Relaxed crystal structures

ThGe2O6 (C2/m), relaxed in HSE06:
{"group": "C2/m", "cell": {"a": 9.509, "b": 3.799, "c": 7.007, "beta": 119.07}, "sites": [["Th", "2a", 0, 0, 0], ["Ge", "4i", 0.8283, 0, 0.4133], ["O", "4i", 0.9779, 0, 0.3175], ["O", "4i", 0.6602, 0, 0.1333], ["O", "4i", 0.2873, 0, 0.4239]]}

ZrGe2O6 (C2/m), relaxed in HSE06:
{"group": "C2/m", "cell": {"a": 9.522, "b": 3.584, "c": 6.582, "beta": 119.6}, "sites": [["Zr", "2a", 0, 0, 0], ["Ge", "4i", 0.827, 0, 0.3964], ["O", "4i", 0.9801, 0, 0.3046], ["O", "4i", 0.6477, 0, 0.1081], ["O", "4i", 0.285, 0, 0.4125]]}

AlThNbO6 (Cm), relaxed in HSE06:
{"group": "Cm", "cell": {"a": 9.74, "b": 3.843, "c": 7.044, "beta": 118.52}, "sites": [["Th", "2a", 0, 0, 0], ["Al", "2a", 0.8054, 0, 0.3752], ["Nb", "2a", 0.1555, 0, 0.5739], ["O", "2a", 0.9542, 0, 0.2867], ["O", "2a", -0.0066, 0, 0.6549], ["O", "2a", 0.6372, 0, 0.1012], ["O", "2a", 0.3217, 0, 0.8622], ["O", "2a", 0.261, 0, 0.3828], ["O", "2a", 0.6935, 0, 0.5522]]}

ThHfO4 (P-4m2), relaxed in HSE06:
{"group": "P-4m2", "cell": {"a": 3.757, "c": 5.375}, "sites": [["Hf", "1a", 0, 0, 0], ["Th", "1c", 0.5, 0.5, 0.5], ["O", "2g", 0, 0.5, 0.2149], ["O", "2g", 0, 0.5, 0.7524]]}

ThTiGeO6 (Cm), relaxed in HSE06:
{"group": "Cm", "cell": {"a": 9.723, "b": 3.805, "c": 7.01, "beta": 119.32}, "sites": [["Th", "2a", 0, 0, 0], ["Ge", "2a", 0.825, 0, 0.3973], ["Ti", "2a", 0.1737, 0, 0.5906], ["O", "2a", 0.9684, 0, 0.3012], ["O", "2a", 0.0138, 0, 0.6712], ["O", "2a", 0.653, 0, 0.1209], ["O", "2a", 0.3356, 0, 0.8765], ["O", "2a", 0.2815, 0, 0.4026], ["O", "2a", 0.7166, 0, 0.5691]]}
